Relaxed surfaces of Dy15TlO25 (P1)

Miller indices refer to the conventional cell with roughly a = 9.2 Å, b = 9.2 Å, c = 9.1 Å, alpha = 70.5°, beta = 70.9°, gamma = 109.8°. A slab's termination, or an adsorbate's site, needn't be the most stable one. Unless it was free, the lattice is the bulk crystal's, which may come from another functional.

A (11-1) slab (60 Dy, 100 O and 4 Tl atoms), relaxed in r2SCAN with the first 75 atoms held:
164
Lattice="14.9912 0 0 7.3489 13.0913 0 0 0 26.7283" pbc="T T F"
O 14.723 12.823 11.029
O 14.744 0.222 11.072
O 3.936 6.702 11.059
O 13.113 10.125 11.14
O 3.942 0.071 11.305
O 1.772 3.082 11.306
O 13.156 3.094 11.264
O 5.401 3.473 11.313
Dy 1.836 0.85 11.617
Dy 3.436 4.565 11.648
Dy 16.963 7.814 11.626
Dy 9.341 0.827 11.657
Dy 5.804 1.26 11.655
Dy 7.076 11.106 11.677
Dy 7.471 4.256 11.847
Tl 14.9 4.433 11.84
Dy 11.084 10.953 11.849
Dy 15.111 10.794 11.866
Dy 18.575 10.98 11.85
Dy 12.841 1.009 12.021
Dy 12.958 7.974 12.047
Dy 11.384 4.274 12.075
Dy 8.951 7.54 12.054
Dy 5.39 8.057 12.119
O 6.822 6.359 12.19
O 9.419 5.33 12.349
O 13.039 5.768 12.405
O 10.841 8.739 12.39
O 16.607 5.798 12.544
O 9.055 11.767 12.512
O 7.749 2.176 12.56
O 15.072 8.585 12.648
O 10.843 2.138 12.653
O 7.42 9.124 12.664
O 18.458 8.936 12.912
O 20.344 11.912 12.914
O 16.843 12.025 12.878
O 1.886 1.263 13.814
O 5.342 1.186 13.865
O 3.712 4.281 13.867
O 14.391 11.29 13.912
O 14.78 4.099 14.101
O 7.158 4.589 14.144
O 11.341 11.069 14.131
O 13.17 1.4 14.212
O 5.57 7.46 14.336
O 11.348 4.438 14.377
O 9.178 7.449 14.378
O 12.806 7.84 14.385
Dy 7.133 2.381 14.749
Dy 9.242 5.216 14.689
Dy 16.747 5.194 14.729
Dy 13.21 5.627 14.727
Dy 10.841 8.931 14.72
Dy 9.378 12.181 14.698
Dy 15.168 2.069 14.938
Dy 11.141 2.229 14.921
Dy 3.641 2.255 14.922
Dy 14.876 8.622 14.919
Tl 7.314 8.8 14.912
Dy 5.255 5.375 15.093
Dy 18.79 8.641 15.147
Dy 16.357 11.907 15.126
Dy 20.363 12.341 15.119
Dy 12.796 12.424 15.191
O 14.228 10.726 15.262
O 16.824 9.697 15.421
O 10.897 0.014 15.462
O 20.444 10.135 15.477
O 9.111 3.042 15.584
O 15.154 6.543 15.632
O 9.022 10.165 15.616
O 7.476 0.4 15.736
O 18.248 6.504 15.725
O 7.486 12.952 15.72
O 9.386 5.482 7.732
O 14.839 2.228 7.784
O 12.971 5.586 7.828
O 11.124 8.699 7.83
O 7.333 8.566 8.06
O 14.74 8.97 8.138
O 11.421 2.282 8.151
O 5.632 5.706 8.221
O 18.851 8.803 8.242
O 16.812 11.805 8.206
O 13.2 11.878 8.272
O 20.355 12.145 8.251
Dy 11.09 0.173 8.6
Dy 11.146 6.608 8.569
Dy 16.776 9.595 8.576
Dy 5.729 9.952 8.633
Dy 9.619 3.523 8.664
Dy 7.66 6.442 8.665
Dy 14.544 6.812 8.713
Dy 9.279 9.438 8.733
Tl 14.931 12.948 8.78
Dy 12.968 3.679 8.924
Dy 3.784 6.681 8.884
Dy 12.773 9.722 8.885
Dy 22.275 13.07 8.854
Dy 16.503 3.17 9.114
Dy 5.551 3.673 9.111
Dy 11.391 12.977 9.107
O 2.068 0.92 9.214
O 14.482 2.073 9.225
O 5.551 1.483 9.283
O 3.381 4.369 9.29
O 9.078 1.348 9.389
O 16.67 7.363 9.44
O 7.703 10.985 9.503
O 7.655 4.177 9.621
O 15.045 4.773 9.602
O 10.785 10.911 9.602
O 11.081 4.557 9.847
O 9.432 7.607 9.832
O 12.9 7.57 9.855
O 16.837 9.984 10.728
O 6.963 6.94 10.825
O 20.281 9.91 10.787
O 18.64 13.014 10.775
O 1.861 3.286 15.937
O 3.543 0.209 15.986
O 5.39 3.196 15.971
O 9.295 5.629 16.861
O 12.736 5.574 16.891
O 11.13 8.65 16.887
O 11.434 2.312 17.142
O 7.163 8.446 17.11
O 14.587 9 17.14
O 14.457 2.224 17.164
O 5.542 5.826 17.271
O 18.832 8.82 17.489
O 16.706 11.715 17.464
O 13.122 11.93 17.494
O 20.172 12.246 17.467
Dy 5.717 10.037 17.647
Dy 10.859 0.222 17.659
Dy 16.655 9.522 17.651
Dy 9.417 3.486 17.845
Dy 18.434 6.512 17.892
Dy 14.558 6.753 17.909
Dy 9.175 9.592 17.879
Dy 7.379 13.041 17.921
Tl 7.296 0.291 17.998
Dy 7.66 6.4 18
Dy 12.613 9.676 18.049
Dy 5.441 3.605 18.134
Dy 12.862 3.781 18.139
Dy 16.449 3.214 18.159
Dy 11.049 6.636 18.156
Dy 11.156 13.039 18.201
O 1.904 1.024 18.415
O 9.043 1.326 18.481
O 3.339 4.361 18.469
O 16.582 7.463 18.479
O 7.526 10.969 18.48
O 5.41 1.443 18.574
O 14.198 1.941 18.603
O 7.468 4.246 18.595
O 14.898 4.674 18.559
O 10.801 10.925 18.593
O 11.017 4.543 18.937
O 9.212 7.645 18.898
O 12.829 7.707 18.948

A (113) slab (60 Dy, 100 O and 4 Tl atoms), relaxed in r2SCAN with the first 76 atoms held:
164
Lattice="15.0651 0 0 7.5399 13.1506 0 0 0 26.5736" pbc="T T F"
O 11.051 2.331 10.983
O 15.262 8.475 10.972
O 7.84 9.056 11.011
O 7.933 2.291 11.095
O 16.876 5.843 11.084
O 9.361 11.851 11.121
O 18.683 8.82 11.224
O 20.811 11.843 11.236
O 17.192 12.307 11.254
Dy 16.78 10.077 11.54
Dy 11.602 0.211 11.579
Dy 13.045 3.455 11.591
Dy 7.866 6.756 11.598
Dy 5.709 9.595 11.582
Dy 13.287 9.597 11.572
Tl 7.63 0.054 11.781
Dy 3.86 6.634 11.786
Dy 11.377 6.614 11.776
Dy 7.529 13.052 11.753
Dy 9.757 9.757 11.943
Dy 11.276 12.928 11.933
Dy 5.959 3.183 11.958
Dy 9.501 3.636 11.953
Dy 17.023 3.766 11.959
Dy 14.884 6.499 11.975
O 5.591 0.96 12.295
O 2.352 1.484 12.281
O 15.989 1.837 12.341
O 4.11 4.437 12.3
O 13.373 1.379 12.44
O 5.892 7.444 12.444
O 14.832 10.97 12.472
O 14.87 4.302 12.577
O 7.516 4.728 12.563
O 11.734 10.87 12.556
O 11.486 4.548 12.79
O 9.585 7.608 12.817
O 13.1 7.705 12.806
O 17.207 9.927 13.756
O 20.727 10.054 13.762
O 18.852 13.036 13.783
O 18.604 6.719 14.026
O 7.75 12.863 14.015
O 7.853 0.293 14.054
O 15.486 6.679 14.138
O 9.364 10.231 14.127
O 9.374 3.088 14.164
O 3.631 0.058 14.267
O 5.759 3.08 14.279
O 2.139 3.545 14.298
Dy 5.721 0.832 14.625
Dy 13.3 0.834 14.615
Dy 1.727 1.314 14.583
Dy 4.089 4.599 14.622
Dy 5.533 7.843 14.634
Dy 15.418 11.144 14.642
Dy 7.542 4.289 14.796
Tl 15.182 4.442 14.824
Dy 11.412 11.022 14.829
Dy 18.93 11.002 14.819
Dy 9.77 0.994 14.986
Dy 11.289 4.166 14.976
Dy 13.511 7.571 15.001
Dy 17.054 8.024 14.996
Dy 9.51 8.154 15.002
Dy 7.371 10.886 15.018
O 13.144 5.348 15.338
O 9.905 5.872 15.324
O 11.663 8.825 15.343
O 8.476 6.224 15.384
O 14.845 2.208 15.515
O 5.86 5.767 15.483
O 13.445 11.832 15.487
O 11.747 2.107 15.599
O 7.358 8.689 15.62
O 15.068 9.116 15.606
O 2.003 1.184 7.83
O 5.64 1.153 7.762
O 3.865 4.336 7.76
O 7.701 4.223 8.109
O 15.299 4.586 8.104
O 9.703 7.788 8.146
O 11.144 11.035 8.08
O 9.377 1.453 8.243
O 11.189 4.479 8.216
O 13.226 7.457 8.183
O 16.905 7.553 8.314
O 7.869 10.907 8.251
Dy 3.843 2.223 8.525
Dy 5.719 5.093 8.627
Dy 13.258 5.239 8.572
Dy 9.294 5.622 8.552
Dy 11.571 8.948 8.56
Dy 12.939 12.293 8.619
Dy 15.503 2.414 8.729
Dy 7.335 2.119 8.83
Dy 11.282 2.337 8.821
Dy 17.268 5.364 8.811
Dy 15.023 8.536 8.798
Tl 7.825 8.844 8.764
Dy 9.51 12.361 8.834
Dy 18.776 8.48 9.017
O 16.163 10.506 9.04
Dy 21.037 11.891 9.03
Dy 16.996 12.6 9.044
O 17.644 10.422 9.069
O 11.682 0.056 9.198
O 20.571 9.717 9.223
O 13.377 3.012 9.427
O 7.303 6.729 9.366
O 13.454 10.104 9.396
O 14.977 0.297 9.542
O 4.256 6.478 9.591
O 14.862 13.01 9.595
O 3.919 0.156 9.769
O 2.094 3.234 9.811
O 5.546 3.297 9.785
O 9.649 5.54 10.73
O 13.172 5.665 10.714
O 11.306 8.644 10.72
O 19.008 8.973 15.864
O 17.144 11.958 15.88
O 20.657 12.091 15.864
O 2.163 1.182 16.747
O 5.669 1.281 16.782
O 3.821 4.275 16.797
O 7.815 4.083 17.023
O 15.402 4.735 17.023
O 11.04 11.076 17.017
O 9.426 1.459 17.162
O 16.836 7.472 17.177
O 7.974 10.957 17.213
O 11.13 4.483 17.36
O 13.36 7.43 17.396
O 9.78 7.936 17.392
Dy 13.29 5.158 17.544
Dy 9.207 5.745 17.494
Dy 11.68 9.046 17.544
Dy 15.085 8.841 17.75
Dy 11.526 2.178 17.781
Dy 15.42 2.378 17.756
Dy 5.75 5.258 17.757
Tl 7.478 8.771 17.847
Dy 13.074 12.26 17.784
Dy 7.291 2.054 17.947
Dy 17.413 5.321 17.922
Dy 9.537 12.529 17.916
Dy 3.874 2.252 18.049
Dy 18.755 8.675 18.034
Dy 21.029 11.998 18.044
Dy 17.087 12.434 18.035
O 11.648 0.086 18.347
O 13.406 3.131 18.337
O 13.441 10.126 18.317
O 7.399 6.676 18.376
O 5.63 9.781 18.399
O 16.802 10.059 18.387
O 15.078 0.281 18.46
O 4.121 6.592 18.489
O 15.04 13.052 18.526
O 3.86 0.143 18.787
O 2.068 3.325 18.79
O 5.7 3.297 18.786
O 17.997 10.59 19.065

A (-131) slab (60 Dy, 100 O and 4 Tl atoms), relaxed in r2SCAN with the first 70 atoms held:
164
Lattice="14.9391 0 0 7.3079 13.0893 0 0 0 27.3806" pbc="T T F"
O 0.283 0.388 11.445
Dy 7.663 2.116 11.594
Dy 12.73 5.429 11.619
Dy 11.348 8.654 11.629
Dy 12.913 12.347 11.643
Dy 20.393 12.419 11.619
Dy 14.831 8.739 11.677
Dy 9.068 11.828 11.664
Dy 3.691 2.274 11.82
Tl 11.163 2.278 11.847
Dy 7.338 8.826 11.844
Dy 9.263 5.274 12.003
Dy 16.759 5.272 12.021
Dy 5.742 5.718 12.021
Dy 18.318 8.989 12.03
Dy 16.871 12.221 12.035
Dy 14.616 2.554 12.084
O 3.897 4.482 12.364
O 16.614 7.519 12.404
O 5.328 7.923 12.366
O 5.729 1.477 12.495
O 13.153 7.444 12.521
O 7.031 10.982 12.484
O 7.302 4.142 12.563
O 14.644 4.741 12.646
O 18.844 11.12 12.635
O 12.866 1.206 12.907
O 9.352 1.333 12.897
O 11.214 4.381 12.915
O 14.248 9.806 13.544
O 10.982 8.932 13.836
O 9.351 12.115 13.856
O 12.772 12.065 13.862
O 3.39 2.204 14.084
O 7.578 8.611 14.107
O 9.092 5.832 14.203
O 16.486 11.863 14.247
O 15.215 2.339 14.275
O 5.58 5.779 14.304
O 16.919 5.346 14.365
O 18.359 8.788 14.361
O 15.114 9.136 14.529
Dy 5.314 1.088 14.702
Dy 3.932 4.313 14.712
Dy 16.591 7.487 14.747
Dy 5.497 8.005 14.727
Dy 12.977 8.078 14.702
Dy 7.555 10.864 14.677
Dy 7.415 4.398 14.761
Dy 14.861 4.485 14.928
Tl 11.055 11.026 14.93
Dy 18.522 11.022 14.903
Dy 1.847 0.933 15.086
Dy 9.343 0.931 15.104
Dy 13.265 1.377 15.104
Dy 10.902 4.648 15.113
Dy 9.455 7.88 15.119
Dy 14.508 11.302 15.167
O 11.42 0.141 15.447
O 12.851 3.582 15.449
O 9.198 3.178 15.487
O 5.737 3.103 15.604
O 14.554 6.641 15.567
O 20.56 10.225 15.578
O 22.133 12.89 15.646
O 7.228 0.399 15.73
O 11.428 6.779 15.718
O 3.798 0.039 15.998
O 12.758 9.955 15.99
O 9.244 10.081 15.98
O 16.769 7.697 7.745
O 3.636 4.496 7.778
O 5.447 7.691 7.769
O 13.048 1.341 8.073
O 14.99 4.241 8.084
O 7.498 4.674 8.122
O 18.323 10.969 8.061
O 9.458 1.062 8.234
O 1.677 1.371 8.233
O 10.958 4.4 8.207
Tl 18.575 6.615 8.284
O 9.128 7.477 8.273
O 15.082 11.053 8.286
Dy 14.856 0.168 8.56
Dy 9.081 3.251 8.592
Dy 12.991 3.569 8.603
Dy 15.186 6.393 8.638
Dy 18.677 13.046 8.592
Dy 5.542 3.774 8.696
Dy 20.07 9.711 8.69
Dy 7.569 0.049 8.838
Dy 11.02 6.553 8.821
Dy 1.997 3.481 8.904
Dy 7.136 6.758 8.899
Dy 16.705 9.647 8.851
Dy 13.234 10.102 9.02
Dy 3.407 0.28 9.069
Dy 9.207 9.528 9.059
O 11.383 8.854 9.176
O 9.067 11.792 9.225
O 12.696 12.323 9.16
O 7.088 2.209 9.439
O 13.11 5.862 9.438
O 20.636 11.812 9.443
O 14.676 8.478 9.509
O 4.019 2.332 9.606
O 7.129 9.079 9.609
O 5.408 5.526 9.864
O 16.73 5.644 9.862
O 18.614 8.778 9.875
O 14.355 1.052 10.466
O 11.093 0.201 10.762
O 12.867 3.306 10.772
O 9.437 3.387 10.757
O 10.797 6.569 10.994
O 14.983 12.941 11.013
O 16.474 10.199 11.146
O 16.589 3.077 11.185
O 7.73 6.676 11.184
O 12.982 10.158 11.185
O 3.515 0.009 11.251
O 9.425 9.681 11.251
O 3.552 4.457 16.848
O 5.456 7.676 16.877
O 16.851 7.733 16.903
O 15.078 4.237 17.134
O 7.525 4.877 17.144
O 18.131 10.937 17.094
O 1.614 1.477 17.246
O 9.058 7.509 17.254
O 15.102 11.118 17.34
O 13.042 1.47 17.385
O 10.87 4.41 17.447
O 9.511 0.956 17.557
Dy 9 3.168 17.695
Dy 13.026 3.808 17.737
Dy 18.729 12.912 17.683
Dy 15.058 6.545 17.842
Dy 20.172 9.789 17.834
Dy 0.025 0.006 17.903
Dy 7.296 0.171 17.918
Dy 5.455 3.665 17.91
Dy 11.119 6.726 17.898
Dy 16.626 9.522 18.035
Dy 3.504 0.272 18.149
Dy 2.105 3.574 18.078
Dy 9.198 9.73 18.137
Dy 7.012 6.985 18.175
Dy 13.105 10.051 18.154
O 7.103 2.256 18.347
O 13.042 5.854 18.441
O 20.515 11.903 18.372
O 8.089 5.017 18.527
Tl 18.515 6.722 18.47
O 11.231 8.884 18.512
O 9.116 11.952 18.494
O 12.72 12.241 18.513
O 14.688 8.622 18.597
O 3.876 2.346 18.715
O 7.189 9.1 18.701
O 13.521 1.771 18.756
O 5.354 5.644 18.943
O 16.727 5.602 18.98
O 18.515 8.854 18.997
